Relaxed structures from a DFT study of SiH adsorbed on Si-terminated ZrSi2(021) (axes c < a < b)

They can include metastable forms and reference structures, such as a clean host or a free molecule. Learned potentials proposed many of the starting structures, and made any amorphous part.

A slab (HSi37Zr18), relaxed in rev-vdW-DF2 with the first 30 atoms held:
56
Lattice="9.9472 0 0 -3.7619 9.2084 0 0 0 25" pbc="T T F"
Si 2.498 0.55 6
Si 4.559 3.619 6
Si 6.621 6.689 6
Si 7.399 1.712 6.352
Si -0.487 4.781 6.352
Si 1.575 7.851 6.352
Zr 9.669 0.187 7.045
Zr 1.783 3.256 7.045
Zr 3.845 6.326 7.045
Zr 4.782 1.242 7.301
Zr 6.844 4.311 7.301
Zr -1.041 7.381 7.301
Si -0.833 2.787 7.994
Si 1.229 5.856 7.994
Si 3.291 8.926 7.994
Si 2.007 0.879 8.345
Si 4.068 3.949 8.345
Si 6.13 7.018 8.345
Si 5.917 2.707 9.291
Si -1.969 5.777 9.291
Si 0.093 8.846 9.291
Si 8.756 0.8 9.642
Si 0.871 3.869 9.642
Si 2.932 6.939 9.642
Zr 3.141 2.345 10.335
Zr 5.202 5.414 10.335
Zr -2.683 8.484 10.335
Zr 6.14 0.33 10.591
Zr 8.202 3.4 10.591
Zr 0.316 6.469 10.591
Si 0.511 1.881 11.271
Si 2.575 4.954 11.271
Si 4.642 8.018 11.296
Si 5.387 3.052 11.654
Si -2.493 6.13 11.671
Si -0.427 9.204 11.654
Si 7.212 1.833 12.584
Si -0.686 4.915 12.644
Si 1.392 7.978 12.584
Si 2.244 2.947 12.974
Si 4.301 5.987 12.975
Si -3.553 9.101 12.975
Zr 4.538 1.405 13.647
Zr 6.587 4.444 13.646
Zr -1.262 7.569 13.647
Zr -0.4 2.474 13.855
Zr 1.681 5.574 13.854
Zr 3.699 8.653 13.851
Si 1.827 1.041 14.509
Si 3.85 4.055 14.508
Si 5.875 7.186 14.466
Si 7.026 1.963 14.926
Si 1.202 8.1 14.927
Si -0.808 4.998 15.016
Si 7.353 6.199 15.845
H 7.262 6.261 17.334

A slab (HSi37Zr18), relaxed in rev-vdW-DF2 with the first 30 atoms held:
56
Lattice="9.9472 0 0 -3.7619 9.2084 0 0 0 25" pbc="T T F"
Si 2.498 0.55 6
Si 4.559 3.619 6
Si 6.621 6.689 6
Si 7.399 1.712 6.352
Si -0.487 4.781 6.352
Si 1.575 7.851 6.352
Zr 9.669 0.187 7.045
Zr 1.783 3.256 7.045
Zr 3.845 6.326 7.045
Zr 4.782 1.242 7.301
Zr 6.844 4.311 7.301
Zr -1.041 7.381 7.301
Si -0.833 2.787 7.994
Si 1.229 5.856 7.994
Si 3.291 8.926 7.994
Si 2.007 0.879 8.345
Si 4.068 3.949 8.345
Si 6.13 7.018 8.345
Si 5.917 2.707 9.291
Si -1.969 5.777 9.291
Si 0.093 8.846 9.291
Si 8.756 0.8 9.642
Si 0.871 3.869 9.642
Si 2.932 6.939 9.642
Zr 3.141 2.345 10.335
Zr 5.202 5.414 10.335
Zr -2.683 8.484 10.335
Zr 6.14 0.33 10.591
Zr 8.202 3.4 10.591
Zr 0.316 6.469 10.591
Si 0.508 1.89 11.261
Si 2.571 4.955 11.288
Si 4.627 8.023 11.261
Si 5.402 3.053 11.671
Si -2.466 6.107 11.653
Si -0.401 9.181 11.653
Si 7.235 1.822 12.61
Si -0.658 4.885 12.611
Si 1.415 7.97 12.611
Si -3.553 9.068 12.834
Si 2.254 2.965 13.04
Si 4.293 6 13.04
Zr -1.259 7.527 13.64
Zr 4.563 1.397 13.663
Zr 6.618 4.456 13.663
Zr -0.402 2.428 13.843
Zr 3.785 8.663 13.843
Zr 1.667 5.562 13.882
Si 1.856 0.915 14.456
Si 6.04 7.145 14.456
Si 3.887 4.071 14.559
Si 6.969 2.001 14.962
Si -0.845 5.008 14.953
Si 1.23 8.097 14.953
Si 9.846 0.068 15.591
H 9.78 0.113 17.096

A slab (HSi37Zr18), relaxed in rev-vdW-DF2 with the first 30 atoms held:
56
Lattice="9.9472 0 0 -3.7619 9.2084 0 0 0 25" pbc="T T F"
Si 2.498 0.55 6
Si 4.559 3.619 6
Si 6.621 6.689 6
Si 7.399 1.712 6.352
Si -0.487 4.781 6.352
Si 1.575 7.851 6.352
Zr 9.669 0.187 7.045
Zr 1.783 3.256 7.045
Zr 3.845 6.326 7.045
Zr 4.782 1.242 7.301
Zr 6.844 4.311 7.301
Zr -1.041 7.381 7.301
Si -0.833 2.787 7.994
Si 1.229 5.856 7.994
Si 3.291 8.926 7.994
Si 2.007 0.879 8.345
Si 4.068 3.949 8.345
Si 6.13 7.018 8.345
Si 5.917 2.707 9.291
Si -1.969 5.777 9.291
Si 0.093 8.846 9.291
Si 8.756 0.8 9.642
Si 0.871 3.869 9.642
Si 2.932 6.939 9.642
Zr 3.141 2.345 10.335
Zr 5.202 5.414 10.335
Zr -2.683 8.484 10.335
Zr 6.14 0.33 10.591
Zr 8.202 3.4 10.591
Zr 0.316 6.469 10.591
Si 0.515 1.885 11.271
Si 2.581 4.944 11.301
Si 4.638 8.034 11.266
Si 5.387 3.056 11.671
Si -2.489 6.134 11.658
Si -0.431 9.199 11.662
Si 7.206 1.84 12.623
Si -0.664 4.906 12.585
Si 1.393 7.973 12.59
Si 2.26 2.921 13.017
Si 4.339 6.037 12.987
Si -3.578 9.083 12.969
Zr 6.62 4.47 13.626
Zr -1.277 7.54 13.642
Zr 4.551 1.377 13.663
Zr -0.384 2.5 13.853
Zr 1.647 5.579 13.861
Zr 3.729 8.631 13.867
Si 1.772 0.964 14.521
Si 3.876 4.16 14.482
Si 5.957 7.176 14.513
Si -0.864 5.028 14.926
Si 1.209 8.103 14.93
Si 7.09 1.976 15.007
H 4.333 1.761 15.736
Si 5.219 3.052 16.118
